Relaxed structures: amorphous Si20As5S75

A learned potential made each cell by melting and quenching, and set its density. DFT then relaxed only the atoms.

A cell of the glass (4 As, 60 S and 16 Si atoms), relaxed in r2SCAN-D3:
80
Lattice="13.3667 0 0 0 13.3667 0 0 0 13.3667" pbc="T T T"
S 11.63 0.123 0.059
S 8.691 1.723 0.12
S 2.5 8.003 0.055
S 1.797 0.659 0.335
S 0.691 10.842 0.445
S 5.173 2.17 0.504
Si 7.098 3.095 0.461
As 6.957 6.389 0.568
S 1.227 2.569 0.872
Si 0.117 12.835 0.877
S 5.328 10.852 1.055
S 10.857 4.217 1.273
S 4.931 5.836 1.47
As 9.475 2.533 2.098
Si 13.252 10.577 2.404
S 7.52 3.665 2.479
S 11.443 9.439 2.456
S 5.381 12.258 2.488
S 1.266 2.647 2.929
S 13.141 6.283 2.916
S 13.072 12.632 2.972
Si 11.335 5.151 3.103
S 3.352 12.345 3.162
S 3.216 2.377 3.513
Si 12.674 8.224 3.705
S 1.099 9.38 3.672
S 9.724 6.383 3.816
S 4.598 8.561 4.355
S 3.326 0.512 4.451
S 11.528 3.607 4.56
S 9.268 12.971 5.319
S 4.267 5.131 5.484
Si 10.63 6.632 5.718
S 12.006 8.25 5.727
S 7.391 10.214 5.656
Si 4.021 7.186 5.889
As 2.024 4.992 5.971
As 7.11 12.421 6.033
Si 5.415 9.538 6.069
S 8.458 2.633 6.228
S 11.692 4.805 6.259
S 1.927 7.225 6.289
S 4.138 11.205 6.621
S 9.78 1.005 6.675
S 0.629 1.653 6.795
S 9.051 7.155 7.058
S 4.105 2.029 7.389
S 5.246 7.947 7.475
S 0.45 13.071 7.513
S 8.247 3.573 7.991
Si 2.136 2.416 8.134
S 1.873 4.517 8.23
S 7.512 12.52 8.317
S 11.335 9.644 8.616
S 5.026 3.439 8.696
Si 10.123 7.874 8.74
S 4.443 11.301 8.692
S 6.426 10.893 8.922
S 6.809 2.641 9.199
Si 0.159 0.323 9.534
S 11.327 6.255 9.461
S 11.624 1.157 10.039
S 1.783 1.604 10.078
S 1.089 7.933 10.129
S 8.703 8.579 10.169
Si 10.431 9.795 10.55
S 0.091 11.916 10.737
Si 12.565 7.278 10.886
S 9.828 11.716 11.2
Si 11.651 12.858 11.377
S 3.398 5.504 11.556
Si 1.733 6.798 11.822
S 5.09 1.418 11.947
S 5.948 12.93 11.893
S 11.605 8.818 12.038
S 13.255 5.832 12.294
S 7.258 4.688 12.428
S 5.949 7.827 12.476
S 4.542 11.62 12.647
Si 4.198 6.787 13.083

A cell of the glass (4 As, 60 S and 16 Si atoms), relaxed in r2SCAN-D3:
80
Lattice="13.3667 0 0 0 13.3667 0 0 0 13.3667" pbc="T T T"
S 6.188 2.068 0.121
S 9.743 5.714 0.177
Si 12.122 12.26 0.45
S 5.811 9.07 0.536
S 11.454 2.099 1.005
S 6.289 5.516 1.098
S 3.985 9.733 1.249
As 0.332 1.885 1.261
S 11.283 10.545 1.423
S 7.975 11.619 1.739
S 0.35 12.983 1.653
S 3.205 6.613 2.022
S 6.451 2.227 2.114
Si 7.195 9.643 2.051
S 8.806 8.228 2.154
S 8.502 2.544 2.455
S 4.815 5.445 2.539
S 3.441 8.498 2.805
Si 9.861 11.399 2.769
S 1.153 4.379 3.217
S 13.269 2.738 3.321
S 10.614 13.284 3.334
S 11.981 7.417 3.822
As 8.631 0.816 3.948
S 6.47 9.397 4.052
Si 8.507 8.787 4.196
S 5.115 12.618 4.275
S 3.458 11.413 4.422
S 9.786 10.411 4.669
S 2.361 4.322 4.876
S 4.793 1.108 5.008
S 7.098 4.063 4.983
S 0.099 10.241 5.17
S 10.768 4.598 5.251
Si 10.739 6.722 5.427
Si 13.14 8.148 5.474
S 8.678 7.276 5.639
S 9.641 1.666 5.803
S 1.743 7.379 5.822
Si 8.972 3.673 5.948
S 3.506 10.34 6.212
S 1.382 5.383 6.32
Si 1.486 10.875 6.68
S 5.907 1.102 6.831
S 1.295 12.993 6.864
Si 6.489 4.275 7.006
S 11.824 7.563 7.046
S 5.453 6.128 7.176
S 5.093 2.764 7.673
S 8.403 4.158 7.951
S 1.017 10.26 8.67
Si 0.824 12.39 8.861
Si 4.815 6.201 9.208
S 7.415 10.121 9.19
S 3.976 13.105 9.218
S 12.192 13.087 9.23
S 3.629 7.966 9.344
S 10.949 9.769 9.525
S 0.318 6.509 9.574
S 3.408 4.73 9.815
Si 2.322 6.535 10.237
S 2.158 13.238 10.304
S 10.327 5.976 10.365
Si 9.109 10.097 10.532
S 5.475 12.611 10.514
S 6.41 6.393 10.641
S 5.909 10.579 10.564
Si 11.448 11.594 10.564
S 6.821 4.46 11.231
S 9.487 12.071 11.276
Si 0.004 6.453 11.7
As 10.616 4.337 11.952
Si 10.247 7.2 12.1
S 8.732 8.711 12.131
S 12.96 11.339 12.059
S 2.009 6.833 12.319
S 12.864 4.506 12.374
S 12.177 8.006 12.52
As 5.315 4.186 12.918
S 10.896 0.557 13.139

A cell of the glass (4 As, 60 S and 16 Si atoms), relaxed in r2SCAN-D3:
80
Lattice="13.3667 0 0 0 13.3667 0 0 0 13.3667" pbc="T T T"
S 4.496 3.854 0.109
S 1.561 5.571 0.078
S 4.494 7.295 0.414
S 10.925 5.412 0.505
S 0.228 11.805 0.586
S 3.801 11.975 0.664
Si 8.038 3.162 1.263
S 1.879 9.175 1.645
S 9.875 2.141 1.687
S 9.439 8.069 1.656
Si 3.048 7.441 2.008
As 13.018 8.783 1.99
S 1.957 5.605 2.106
Si 9.634 5.971 2.115
S 8.602 12.227 2.052
S 7.709 5.078 2.163
S 6.689 1.874 2.31
S 12.648 11.015 2.254
S 4.224 12.337 2.631
Si 8.528 0.876 2.763
S 2.501 13.126 3.491
S 4.465 7.633 3.62
S 7.616 11.357 3.654
S 10.757 5.543 3.881
S 3.016 1.689 3.953
S 8.863 1.03 4.871
S 9.123 10.813 4.95
S 7.967 7.294 5.073
S 2.871 10.315 5.205
Si 3.58 8.322 5.434
Si 9.536 5.946 5.604
S 11.852 12.502 5.631
Si 9.728 12.689 5.801
S 3.548 1.741 5.937
S 5.515 1.061 6.071
S 2.195 6.823 6.088
S 12.257 2.563 6.281
S 5.611 5.002 6.409
S 13.136 9.346 6.427
S 8.985 4.062 6.494
S 13.323 4.268 6.516
Si 6.504 6.933 6.623
S 5.264 8.633 6.748
S 10.844 7.016 6.902
Si 1.528 10.476 6.866
S 5.587 12.572 6.881
S 1.412 12.562 7.248
Si 0.999 7.948 7.495
Si 12.693 12.929 7.548
Si 7.298 4.643 7.684
S 9.097 13.184 7.782
As 11.922 5.355 7.998
S 12.412 1.582 8.144
S 7.495 6.6 8.494
S 2.21 9.346 8.558
S 9.233 9.821 8.832
S 0.098 6.712 8.96
S 5.655 13.05 8.966
S 7.099 3.057 9.088
S 12.1 11.747 9.208
Si 9.958 11.807 9.154
S 4.703 11.51 9.939
S 5.421 3.759 10.138
Si 8.845 9.315 10.877
S 9.129 12.527 10.99
S 6.748 8.895 11.107
S 9.754 7.43 11.386
S 5.901 10.778 11.425
S 2.207 0.191 11.531
S 0.873 1.731 11.569
Si 5.874 2.992 12.103
S 9.678 10.859 12.109
S 5.641 0.88 12.263
S 7.94 3.358 12.493
As 3.608 5.711 12.469
S 12.199 12.96 12.958
S 12.432 8.589 13.149
S 12.976 1.469 13.209
As 3.603 0.74 13.267
Si 10.639 7.48 13.351

A cell of the glass (4 As, 60 S and 16 Si atoms), relaxed in r2SCAN-D3:
80
Lattice="13.3667 0 0 0 13.3667 0 0 0 13.3667" pbc="T T T"
S 3.686 9.894 0.218
S 7.622 13.087 0.156
S 13.287 12.165 0.702
Si 4.917 5.469 0.838
S 9.576 12.515 0.757
S 4.704 0.987 0.909
S 5.989 7.262 1.344
As 12.487 0.832 1.378
Si 5.539 2.858 1.501
S 9.748 8.935 1.53
S 2.197 9.32 1.554
S 12.754 7.055 1.84
Si 6.508 0.329 1.851
S 1.086 1.916 1.858
S 10.06 5.085 2.03
S 0.071 5.252 2.203
S 6.781 10.451 2.335
S 4.222 4.247 2.445
S 11.602 3.968 2.544
S 7.09 2.144 2.802
S 9.705 12.296 2.787
Si 8.851 10.316 2.86
Si 10.265 8.044 3.411
S 6.259 12.175 3.353
S 2.684 9.913 3.469
S 9.35 6.13 3.713
S 12.391 8.074 3.674
S 1.241 1.353 3.846
S 2.574 13.218 4.113
S 1.481 11.395 4.162
S 9.261 9.387 4.746
S 3.941 6.913 4.879
S 5.337 8.303 5.499
S 10.658 12.647 6.178
S 1.77 4.971 6.478
S 12.005 9.635 6.572
Si 3.602 6.047 6.825
S 9.589 3.543 6.934
As 3.879 9.398 6.86
S 12.33 11.724 6.892
S 7.734 0.645 7.117
S 11.379 6.342 7.216
S 5.238 4.842 7.496
S 0.21 8.872 7.686
As 4.085 2.947 7.922
Si 9.414 12.942 7.912
S 5.594 10.253 8.038
S 1.652 12.99 7.965
S 12.786 3.18 8.158
Si 11.071 4.459 8.158
S 3.406 7.619 8.232
S 3.67 13.311 8.219
Si 8.644 2.176 8.298
Si 1.095 4.496 8.455
S 9.061 10.965 8.568
Si 12.514 7.327 8.744
S 8.073 7.493 9.185
S 10.073 0.972 9.372
S 5.574 2.032 9.469
As 4.57 11.59 9.542
S 7.251 3.211 9.589
S 2.616 3.561 9.59
S 0.587 6.125 9.743
S 2.651 10.476 9.912
Si 1.441 12.247 9.962
S 10.342 4.678 10.171
S 11.317 8.123 10.303
S 7.893 11.337 10.276
Si 9.696 6.708 10.351
S 12.808 11.87 10.575
Si 7.601 8.199 11.154
S 5.489 8.407 11.258
S 2.067 0.213 11.492
S 8.615 10.037 11.679
Si 0.091 13.128 12.19
S 8.741 6.785 12.276
S 12.351 1.537 12.585
S 3.359 6.351 13.049
S 6.18 4.057 13.228
Si 4.676 8.027 13.218

A cell of the glass (4 As, 60 S and 16 Si atoms), relaxed in r2SCAN-D3:
80
Lattice="13.3667 0 0 0 13.3667 0 0 0 13.3667" pbc="T T T"
S 3.099 8.918 0.19
S 11.498 5.037 0.503
S 5.53 6.605 0.856
S 5.098 8.626 0.889
S 0.083 0.089 1.097
S 6.144 2.432 1.241
S 2.632 3.701 1.244
Si 7.848 1.179 1.575
S 12.977 1.921 1.955
S 1.938 6.915 2.214
S 7.487 12.504 2.167
Si 1.535 2.529 2.678
Si 2.642 5.03 2.908
Si 5.903 6.239 2.956
S 2.758 0.858 3.214
S 7.759 5.212 3.19
S 8.853 1.764 3.35
S 9.86 8.124 3.254
S 2.514 8.287 3.706
S 4.446 5.093 4.031
S 6.36 8.039 4.002
S 0.842 9.422 4.03
Si 8.246 7.053 4.149
S 1.279 4.005 4.184
As 7.63 13.335 4.273
S 5.725 1.041 4.642
S 13.305 12.799 4.997
Si 1.969 0.112 5.059
S 12.468 6.544 5.107
S 6.648 11.265 5.065
Si 10.712 7.757 5.182
S 11.896 2.693 5.474
S 3.252 11.843 5.545
Si 13.309 8.411 5.714
Si 5.225 12.63 5.775
S 8.986 0.063 6.118
S 9.042 6.84 6.123
S 11.519 9.496 6.135
Si 13.069 1.099 6.314
S 1.777 1.549 6.612
As 2.386 6.397 6.656
Si 11.136 2.728 7.447
S 1.254 8.26 7.365
S 9.048 3.051 7.707
Si 7.779 12.599 7.728
S 5.687 13.083 7.804
S 4.256 6.723 7.896
S 11.957 0.841 8.106
S 1.713 4.741 8.101
S 8.192 10.579 8.272
S 5.104 3.352 8.405
S 11.674 4.444 8.592
Si 3.681 4.902 8.857
S 0.792 11.511 8.947
S 2.83 11.352 9.333
S 9.726 4.205 9.362
S 8.528 0.175 9.509
Si 8.309 11.536 10.196
S 10.826 7.285 10.272
S 3.246 9.625 10.284
Si 5.28 3.34 10.52
S 12.576 8.363 10.482
S 13.107 11.931 10.653
S 3.747 4.758 10.98
S 0.063 0.545 11.167
S 5.194 1.405 11.413
S 7.101 4.006 11.424
S 6.546 11.226 11.368
S 9.776 10.897 11.577
S 7.814 8.007 11.802
S 0.867 5.983 12.238
S 13.323 7.791 12.306
S 3.193 10.425 12.283
S 12.751 4.482 12.365
As 9.967 7.664 12.353
Si 6.786 2.247 12.581
As 7.934 10.093 12.739
S 1.268 0.424 12.833
S 8.625 1.199 12.953
S 9.692 5.497 12.993

A cell of the glass (4 As, 60 S and 16 Si atoms), relaxed in r2SCAN-D3:
80
Lattice="13.3667 0 0 0 13.3667 0 0 0 13.3667" pbc="T T T"
S 11.104 12.024 0.106
S 7.986 3.749 0.167
S 3.956 2.493 0.583
S 8.308 7.338 0.687
S 7.592 10.792 0.839
S 11.072 5.024 1.011
Si 8.951 5.352 1.192
S 11.71 1.658 1.282
S 1.775 5.172 1.263
As 6.457 12.714 1.295
S 2.071 0.096 1.69
S 5.143 5.541 1.819
Si 3.514 4.122 1.938
S 2.589 8.692 2.115
S 4.704 11.564 2.25
S 12.872 7.522 2.336
Si 1.549 6.874 2.558
S 0.35 12.731 2.636
S 11.771 5.836 2.788
S 8.367 10.867 2.792
S 8.004 12.915 2.96
S 3.599 13.124 3.014
S 12.721 0.973 3.21
S 6.257 2.492 3.218
Si 6.458 4.637 3.24
S 8.494 5.211 3.272
S 2.959 3.242 3.84
Si 3.192 8.467 4.161
S 5.302 8.575 4.425
S 2.227 6.598 4.561
Si 4.883 3.124 4.745
S 5.652 5.062 5.156
S 2.638 9.977 5.582
S 5.521 12.062 5.636
S 8.552 7.808 5.755
Si 4.755 10.08 5.845
As 12.304 12.749 6.144
S 4.956 1.949 6.544
S 11.502 9.562 6.477
S 0.333 3.823 6.571
S 8.683 11.305 6.742
S 0.928 0.276 6.825
S 11.22 1.226 6.979
Si 9.419 9.317 6.991
S 8.018 3.48 7.336
Si 6.625 11.497 7.375
Si 13.158 1.952 7.469
Si 8.337 6.805 7.653
S 12.074 11.101 7.741
S 9.438 4.937 7.8
S 5.584 9.682 7.793
S 4.513 3.457 7.899
S 6.363 6.373 8.341
Si 6.436 4.24 8.554
Si 0.378 4.449 8.61
S 9.159 8.355 8.871
S 6.574 12.913 8.967
S 12.339 5.969 9.118
S 2.148 5.461 9.285
S 1.015 8.933 9.336
As 8.85 13.134 9.399
S 0.028 2.544 9.516
Si 0.718 6.9 9.939
S 2.273 13.158 10.456
S 6.374 3.716 10.632
S 9.819 2.821 10.672
S 8.956 11.302 10.714
S 3.423 1.414 10.978
S 9.131 6.075 11.121
S 8.997 1.023 11.304
Si 0.238 9.21 11.313
As 11.152 11.595 11.257
Si 8.309 4.128 11.439
S 2.804 11.409 11.439
S 11.489 9.362 11.505
S 0.579 7.222 12.04
S 7.618 7.067 12.118
S 2.567 2.675 12.35
S 1.091 10.834 12.455
S 12.358 0.357 13.349
